Relaxed crystal structures

MnCrAsO6 (P312), relaxed in r2SCAN:
{"group": "P312", "cell": {"a": 4.774, "c": 4.274}, "sites": [["Cr", "1a", 0, 0, 0], ["Mn", "1d", "1/3", "2/3", 0.5], ["As", "1f", "2/3", "1/3", 0.5], ["O", "6l", 0.3528, 0.0071, 0.2648]]}

Cr2AsO6 (P312), relaxed in r2SCAN:
{"group": "P312", "cell": {"a": 4.815, "c": 4.23}, "sites": [["Cr", "1a", 0, 0, 0], ["Cr", "1d", "1/3", "2/3", 0.5], ["As", "1f", "2/3", "1/3", 0.5], ["O", "6l", 0.3518, 0.0113, 0.2622]]}

GaCr2AsO8 (Imm2), relaxed in r2SCAN:
{"group": "Imm2", "cell": {"a": 6.184, "b": 6.287, "c": 5.839}, "sites": [["Cr", "2a", 0, 0, 0], ["As", "2a", 0, 0, 0.509], ["Cr", "2b", 0, 0.5, 0.2642], ["Ga", "2b", 0, 0.5, 0.7564], ["O", "4d", 0, 0.1926, 0.2659], ["O", "4d", 0, 0.1895, 0.7443], ["O", "4c", 0.2981, 0, 1.0004], ["O", "4c", 0.2972, 0, 0.5102]]}

Cr2GeAsO8 (Imm2), relaxed in r2SCAN:
{"group": "Imm2", "cell": {"a": 6.18, "b": 6.279, "c": 5.831}, "sites": [["Cr", "2a", 0, 0, 0], ["As", "2a", 0, 0, 0.4933], ["Cr", "2b", 0, 0.5, 0.2563], ["Ge", "2b", 0, 0.5, 0.7446], ["O", "4d", 0, 0.1903, 0.2594], ["O", "4d", 0, 0.191, 0.7328], ["O", "4c", 0.3017, 0, 1.0035], ["O", "4c", 0.3032, 0, 0.4907]]}

Cr2AsO6 (P42/mnm), relaxed in r2SCAN:
{"group": "P4_2/mnm", "cell": {"a": 4.412, "c": 8.719}, "sites": [["Cr", "4e", 0, 0, 0.334], ["As", "2a", 0, 0, 0], ["O", "4f", 0.2956, 0.2956, 0], ["O", "8j", 0.3089, 0.3089, 0.34]]}

Cr2MoAsO8 (Immm), relaxed in r2SCAN:
{"group": "Immm", "cell": {"a": 6.278, "b": 6.388, "c": 5.984}, "sites": [["Mo", "2a", 0, 0, 0], ["As", "2c", 0.5, 0.5, 0], ["Cr", "4j", 0.5, 0, 0.2486], ["O", "4e", 0.3004, 0, 0], ["O", "4f", 0.2051, 0.5, 0], ["O", "8l", 0, 0.1894, 0.2645]]}

ScCr2AsO8 (Imm2), relaxed in r2SCAN:
{"group": "Imm2", "cell": {"a": 6.275, "b": 6.457, "c": 5.904}, "sites": [["Cr", "2a", 0, 0, 0], ["As", "2a", 0, 0, 0.5115], ["Cr", "2b", 0, 0.5, 0.2633], ["Sc", "2b", 0, 0.5, 0.7569], ["O", "4d", 0, 0.1877, 0.2659], ["O", "4d", 0, 0.1848, 0.7418], ["O", "4c", 0.2903, 0, 0.9829], ["O", "4c", 0.2919, 0, 0.5187]]}

AlCr2AsO8 (Imm2), relaxed in r2SCAN:
{"group": "Imm2", "cell": {"a": 6.128, "b": 6.223, "c": 5.776}, "sites": [["Cr", "2a", 0, 0, 0], ["As", "2a", 0, 0, 0.5087], ["Cr", "2b", 0, 0.5, 0.2632], ["Al", "2b", 0, 0.5, 0.7544], ["O", "4d", 0, 0.1941, 0.2641], ["O", "4d", 0, 0.1941, 0.7428], ["O", "4c", 0.301, 0, 1.007], ["O", "4c", 0.2999, 0, 0.5015]]}
